Relaxed structures from a DFT study of vanadium on B's site in free-standing monolayer h-BN

They can include metastable forms and reference structures, such as a clean host or a free molecule. Learned potentials proposed many of the starting structures, and made any amorphous part.

A slab (B80N81V, charge +1, net moment 1 μB), relaxed in rev-vdW-DF2:
162
Lattice="22.5838 0 0 -11.2919 19.5581 0 0 0 16" pbc="T T F"
B 10.04 0.002 7.205
B 12.544 0.002 7.207
N 10.038 1.45 7.203
N 12.546 1.45 7.206
B 8.787 2.176 7.226
B 11.292 2.176 7.197
B 13.797 2.176 7.232
N 8.784 3.623 7.215
N 11.292 3.623 7.193
N 13.8 3.623 7.224
B 7.533 4.349 7.238
B 10.039 4.348 7.195
B 12.545 4.348 7.2
N 7.53 5.795 7.215
N 10.038 5.795 7.189
N 12.546 5.795 7.195
N 15.054 5.796 7.229
B 6.278 6.521 7.225
B 8.785 6.52 7.195
B 11.292 6.519 7.189
B 13.799 6.52 7.206
B 16.306 6.521 7.242
N -3.767 7.97 7.241
N 3.766 7.97 7.227
N 6.275 7.968 7.203
N 8.784 7.968 7.192
N 11.292 7.967 7.195
N 13.8 7.968 7.204
N 16.309 7.968 7.22
B -2.512 8.696 7.234
B 0 8.696 7.238
B 2.512 8.696 7.223
B 5.022 8.694 7.205
B 7.53 8.691 7.197
B 10.038 8.69 7.2
B 12.546 8.69 7.206
B 15.054 8.691 7.212
B 17.562 8.694 7.221
N -5.019 10.141 7.211
N -2.51 10.141 7.207
N 0 10.141 7.204
N 2.51 10.141 7.197
N 5.02 10.141 7.195
N 7.529 10.14 7.206
N 10.038 10.139 7.223
N 12.546 10.139 7.229
N 15.055 10.14 7.22
B -3.765 10.865 7.206
B -1.255 10.866 7.198
B 1.255 10.866 7.193
B 3.765 10.865 7.193
B 6.274 10.862 7.206
B 8.783 10.86 7.232
B 13.8 10.86 7.242
B 16.31 10.862 7.221
N -6.273 12.311 7.242
N -3.764 12.314 7.207
N -1.255 12.314 7.188
N 1.255 12.314 7.184
N 3.764 12.314 7.196
N 6.273 12.311 7.229
B -5.017 13.035 7.234
B -2.509 13.038 7.198
B 0 13.039 7.184
B 2.509 13.038 7.191
B 5.017 13.035 7.223
N -2.509 14.488 7.205
N 0 14.488 7.184
N 2.509 14.488 7.2
B -3.761 15.21 7.239
B -1.254 15.212 7.194
B 1.254 15.212 7.192
B 3.761 15.21 7.233
N -1.254 16.661 7.198
N 1.254 16.661 7.197
B -2.505 17.386 7.224
B 0 17.386 7.194
B 2.505 17.386 7.224
N -2.506 18.835 7.227
N 0 18.835 7.196
N 2.506 18.835 7.229
B 7.539 0.003 7.274
B 15.045 0.003 7.278
N 7.53 1.451 7.271
N 15.054 1.451 7.278
B 6.283 2.179 7.33
B 16.301 2.179 7.339
N 6.277 3.624 7.297
N 16.307 3.624 7.31
B 15.05 4.349 7.25
B 5.028 4.352 7.329
B 17.555 4.352 7.343
N -2.515 5.804 7.346
N 2.515 5.804 7.336
N 5.021 5.796 7.27
N 17.562 5.796 7.286
B -1.259 6.529 7.328
B 1.259 6.529 7.323
B 3.772 6.527 7.273
B 18.811 6.528 7.287
N -1.256 7.97 7.26
N 1.256 7.97 7.254
B 11.292 10.859 7.25
N 8.783 12.311 7.278
N 11.292 12.31 7.31
N 13.801 12.311 7.286
B 7.525 13.028 7.278
B 10.037 13.027 7.339
B 12.547 13.027 7.343
B 15.059 13.027 7.288
N -7.523 14.478 7.346
N -5.018 14.486 7.261
N 5.018 14.486 7.253
N 7.523 14.478 7.339
B -6.267 15.203 7.329
B 6.267 15.203 7.323
N -3.762 16.661 7.255
N 3.762 16.661 7.253
B -5.008 17.384 7.324
B 5.008 17.384 7.323
N -5.008 18.834 7.337
N 5.008 18.835 7.34
B 5.048 0.005 7.443
B 17.536 0.005 7.447
N 5.025 1.452 7.436
N 17.559 1.452 7.444
N 3.77 3.626 7.436
N 18.814 3.626 7.446
B 2.528 4.369 7.442
N 0 5.802 7.383
N 10.037 14.48 7.444
N 12.547 14.48 7.446
B 8.772 15.184 7.447
N -6.267 16.657 7.383
N 6.267 16.657 7.381
B 3.782 2.184 7.529
B 18.801 2.184 7.537
B 0 4.372 7.518
B 20.055 4.37 7.45
B 11.292 15.191 7.537
B 13.812 15.184 7.451
B -7.505 17.372 7.519
B 7.505 17.372 7.518
N -1.268 3.652 7.578
N 1.269 3.652 7.574
N -8.764 16.634 7.579
N 8.764 16.634 7.578
N -7.495 18.831 7.575
N 7.495 18.831 7.578
N 2.522 1.456 7.74
N 20.063 1.456 7.744
N 11.292 16.647 7.745
B 2.589 0.002 7.796
B 19.995 0.002 7.799
B -1.296 2.241 7.799
B 1.296 2.241 7.796
B -9.999 17.316 7.799
B 9.999 17.315 7.799
N 0.001 1.616 8.093
N -9.892 18.751 8.093
N 9.892 18.75 8.095
V 0 0 8.816

A slab (B80N81V, net moment 2 μB), relaxed in rev-vdW-DF2:
162
Lattice="22.5838 0 0 -11.2919 19.5581 0 0 0 16" pbc="T T F"
V 11.292 19.553 7.032
N 0 1.642 7.844
N -9.896 18.742 7.923
N 9.896 18.743 7.925
B -1.27 2.235 8.198
B 1.27 2.235 8.197
B -9.998 17.339 8.222
B 9.998 17.339 8.223
B -8.742 19.544 8.237
B 8.742 19.545 8.239
N 2.512 1.457 8.272
N 20.072 1.457 8.274
N 11.292 16.645 8.272
B 3.76 2.174 8.504
B 18.823 2.174 8.506
N -1.266 3.654 8.486
N 1.266 3.654 8.485
B 11.292 15.207 8.509
N -8.764 16.634 8.502
N 8.764 16.634 8.502
N -7.506 18.83 8.503
N 7.506 18.83 8.504
B 5.028 0 8.628
B 17.555 0 8.629
N 5.017 1.45 8.615
N 17.567 1.45 8.616
N 3.765 3.624 8.614
N 18.819 3.624 8.616
B -2.517 4.362 8.628
B 0 4.366 8.557
B 2.517 4.362 8.627
N 10.037 14.482 8.623
N 12.546 14.482 8.623
B -8.775 15.196 8.637
B 8.775 15.196 8.636
B -7.517 17.377 8.574
B 7.518 17.377 8.574
B 6.27 2.173 8.726
B 16.314 2.173 8.727
B 5.018 4.345 8.729
B 17.566 4.346 8.73
N 0 5.804 8.723
B 10.038 13.037 8.739
B 12.546 13.037 8.74
N -6.269 16.657 8.729
N 6.269 16.658 8.729
B 7.529 0.001 8.808
B 15.055 0.001 8.809
N 7.525 1.449 8.796
N 15.059 1.449 8.796
B 8.78 2.173 8.841
B 13.803 2.173 8.841
N 6.272 3.622 8.757
N 8.781 3.621 8.846
N 13.802 3.621 8.847
N 16.311 3.622 8.758
B 7.527 4.345 8.821
B 15.057 4.345 8.823
N -2.513 5.803 8.76
N 2.513 5.803 8.758
N 5.018 5.794 8.805
N 17.565 5.794 8.807
B -3.766 6.523 8.821
B -1.256 6.525 8.788
B 1.256 6.525 8.788
B 3.766 6.523 8.819
B 11.292 10.864 8.835
N 8.783 12.313 8.814
N 11.292 12.312 8.77
N 13.8 12.313 8.815
B -7.527 13.034 8.826
B 7.527 13.034 8.825
N -7.524 14.48 8.766
N 7.524 14.48 8.765
B -6.271 15.209 8.792
B 6.272 15.209 8.792
B -5.017 17.385 8.785
B 5.017 17.385 8.785
N -5.015 18.834 8.752
N 5.015 18.834 8.753
B 10.037 0.001 8.884
B 12.547 0.001 8.884
N 10.036 1.449 8.872
N 12.548 1.449 8.872
B 11.292 2.173 8.875
N 11.292 3.621 8.875
B 10.037 4.345 8.87
B 12.547 4.345 8.87
N 7.527 5.794 8.852
N 10.037 5.794 8.88
N 12.547 5.794 8.88
N 15.056 5.794 8.854
B 6.273 6.518 8.852
B 8.782 6.518 8.876
B 11.292 6.518 8.885
B 13.802 6.518 8.877
B 16.311 6.518 8.853
N -3.765 7.97 8.885
N -1.255 7.971 8.875
N 1.255 7.971 8.875
N 3.765 7.97 8.883
N 6.273 7.967 8.888
N 8.783 7.967 8.888
N 11.292 7.967 8.886
N 13.801 7.967 8.889
N 16.31 7.967 8.89
B -5.02 8.693 8.903
B -2.51 8.694 8.904
B 0 8.695 8.901
B 2.51 8.694 8.903
B 5.02 8.693 8.901
B 7.528 8.692 8.892
B 10.037 8.691 8.882
B 12.546 8.691 8.882
B 15.056 8.692 8.893
N -5.019 10.141 8.924
N -2.51 10.142 8.942
N 0 10.142 8.946
N 2.51 10.142 8.941
N 5.019 10.141 8.922
N 7.529 10.14 8.891
N 10.038 10.14 8.862
N 12.546 10.14 8.862
N 15.055 10.14 8.893
B -6.274 10.864 8.905
B -3.765 10.866 8.939
B 3.765 10.866 8.938
B 6.274 10.864 8.903
B 8.783 10.865 8.859
B 13.8 10.865 8.86
N -6.273 12.312 8.888
N -3.764 12.315 8.941
N 3.764 12.315 8.94
N 6.273 12.312 8.886
B -5.019 13.038 8.905
B 5.019 13.038 8.903
N -5.018 14.487 8.875
N -2.51 14.488 8.941
N 2.51 14.488 8.94
N 5.018 14.487 8.874
B -3.764 15.212 8.897
B -1.255 15.213 8.946
B 1.255 15.213 8.946
B 3.764 15.212 8.896
N -3.764 16.661 8.868
N -1.255 16.662 8.928
N 1.255 16.662 8.928
N 3.764 16.661 8.867
B -2.51 17.386 8.891
B 0 17.386 8.923
B 2.509 17.386 8.891
N -2.509 18.835 8.868
N 0 18.835 8.904
N 2.509 18.835 8.869
B -1.255 10.867 8.955
B 1.255 10.867 8.954
N -1.255 12.315 8.968
N 1.255 12.315 8.967
B -2.51 13.04 8.953
B 0 13.04 8.968
B 2.51 13.04 8.952
N 0 14.489 8.962

A slab (B80N81V, charge -1, net moment 3 μB), relaxed in rev-vdW-DF2:
162
Lattice="22.5838 0 0 -11.2919 19.5581 0 0 0 16" pbc="T T F"
N -2.509 10.141 6.924
N 0 10.141 6.911
N 2.509 10.141 6.925
B -3.764 10.865 6.934
B -1.255 10.865 6.902
B 1.255 10.865 6.903
B 3.764 10.865 6.936
N -3.764 12.314 6.924
N -1.255 12.314 6.882
N 1.255 12.314 6.882
N 3.764 12.314 6.925
B -2.51 13.039 6.902
B 0 13.039 6.878
B 2.51 13.039 6.903
N -2.51 14.488 6.911
N 0 14.488 6.882
N 2.51 14.488 6.912
B -1.256 15.213 6.903
B 1.256 15.213 6.903
N -1.255 16.661 6.926
N 1.255 16.661 6.926
B 0 17.385 6.936
B 10.036 -0.001 6.997
B 12.548 -0.001 6.997
N 10.036 1.449 7.024
N 12.548 1.449 7.024
B 11.292 2.172 7.027
N 11.292 3.621 7.039
B 12.549 4.345 7.05
N 10.037 5.795 7.046
N 12.547 5.795 7.045
B 8.78 6.518 7.05
B 11.292 6.519 7.042
B 13.804 6.518 7.048
N -3.764 7.968 7.007
N -1.255 7.969 6.999
N 1.255 7.969 7
N 3.764 7.968 7.008
N 6.272 7.967 7.023
N 8.782 7.968 7.038
N 11.292 7.969 7.044
N 13.802 7.968 7.036
N 16.311 7.967 7.021
B -5.017 8.692 6.995
B -2.508 8.69 6.973
B 0 8.69 6.967
B 2.508 8.69 6.975
B 5.017 8.692 6.997
B 7.527 8.693 7.025
B 10.037 8.695 7.048
B 12.547 8.695 7.048
B 15.057 8.693 7.024
N -5.019 10.141 6.964
N 5.019 10.141 6.966
N 7.528 10.143 7.022
N 15.055 10.143 7.021
B -6.274 10.867 6.994
B 6.274 10.867 6.996
N -6.273 12.314 7.006
N 6.273 12.314 7.008
B -5.02 13.041 6.973
B 5.02 13.041 6.974
N -5.018 14.487 6.999
N 5.018 14.487 7
B -3.766 15.213 6.967
B 3.766 15.213 6.967
N -3.764 16.66 7
N 3.764 16.66 7
B -2.512 17.385 6.975
B 2.512 17.385 6.975
N -2.509 18.834 7.009
N 0 18.834 6.967
N 2.509 18.834 7.009
B 7.525 -0.001 7.087
B 15.059 -0.001 7.086
N 7.524 1.448 7.115
N 15.059 1.448 7.114
B 8.777 2.171 7.069
B 13.807 2.171 7.068
N 8.781 3.621 7.073
N 13.803 3.621 7.073
B 7.522 4.343 7.106
B 10.035 4.345 7.05
B 15.062 4.343 7.104
N -2.511 5.8 7.143
N 2.511 5.8 7.144
N 5.016 5.792 7.114
N 7.526 5.794 7.073
N 15.058 5.794 7.071
N 17.567 5.792 7.112
B -3.761 6.518 7.085
B -1.253 6.518 7.1
B 1.253 6.518 7.101
B 3.761 6.518 7.087
B 6.269 6.516 7.068
B 16.315 6.516 7.066
N 10.037 10.143 7.071
N 12.546 10.143 7.07
B 8.783 10.872 7.066
B 11.292 10.873 7.103
B 13.8 10.872 7.065
N 8.784 12.318 7.112
N 13.8 12.318 7.111
B -7.528 13.042 7.084
B 7.528 13.042 7.085
N -7.525 14.484 7.143
N 7.525 14.484 7.144
B -6.274 15.214 7.1
B 6.274 15.214 7.1
B -5.021 17.385 7.101
B 5.021 17.385 7.101
N -5.014 18.833 7.144
N 5.014 18.833 7.144
B 6.262 2.169 7.205
B 16.321 2.169 7.204
N 6.271 3.621 7.177
N 16.313 3.621 7.175
B 5.009 4.339 7.204
B 17.574 4.339 7.203
N 0 5.801 7.166
N 11.292 12.317 7.174
B 10.039 13.05 7.203
B 12.545 13.05 7.202
N -6.268 16.658 7.166
N 6.268 16.658 7.166
N 5.017 1.448 7.327
N 17.567 1.448 7.326
N 3.763 3.621 7.327
N 18.821 3.621 7.326
B -2.508 4.351 7.297
B 2.508 4.351 7.297
N 10.038 14.489 7.326
N 12.546 14.489 7.326
B -8.778 15.211 7.296
B 8.778 15.211 7.297
B -6.27 19.554 7.297
B 6.27 19.554 7.297
N -1.264 3.648 7.436
N 1.264 3.648 7.437
B 0 4.353 7.352
N -8.764 16.64 7.437
N 8.764 16.64 7.437
B -7.522 17.382 7.352
B 7.522 17.382 7.352
N -7.501 18.828 7.437
N 7.501 18.828 7.436
B 3.748 2.164 7.46
B 18.836 2.164 7.46
B 11.292 15.231 7.46
N 2.516 1.453 7.725
N 20.068 1.453 7.724
N 11.292 16.653 7.725
B -1.249 2.22 7.784
B 1.249 2.22 7.785
B -9.993 17.366 7.785
B 9.993 17.366 7.785
B -8.745 19.529 7.785
B 8.745 19.529 7.785
N 0 1.647 8.15
N -9.865 18.734 8.152
N 9.865 18.735 8.151
V 0 0 9.122
